Relaxed crystal structures

Bi4Cu3V2O14 (P-1), relaxed in r2SCAN+U:
{"group": "P-1", "cell": {"a": 5.316, "b": 7.941, "c": 8.096, "alpha": 74.56, "beta": 89.92, "gamma": 70.77}, "sites": [["Bi", "2i", 0.1108, 0.7968, 0.7001], ["Bi", "2i", 0.4346, 0.1563, 0.6367], ["Cu", "1a", 0, 0, 0], ["Cu", "2i", 0.3602, 0.2206, 0.0223], ["V", "2i", 0.2576, 0.5728, 0.2468], ["O", "2i", 0.0035, 0.3387, 0.9074], ["O", "2i", 0.198, 0.6819, 0.4057], ["O", "2i", 0.2219, 0.0427, 0.1691], ["O", "2i", 0.2475, 0.9986, 0.5049], ["O", "2i", 0.2911, 0.9281, 0.8565], ["O", "2i", 0.3378, 0.3347, 0.3284], ["O", "2i", 0.4676, 0.3889, 0.8439]]}
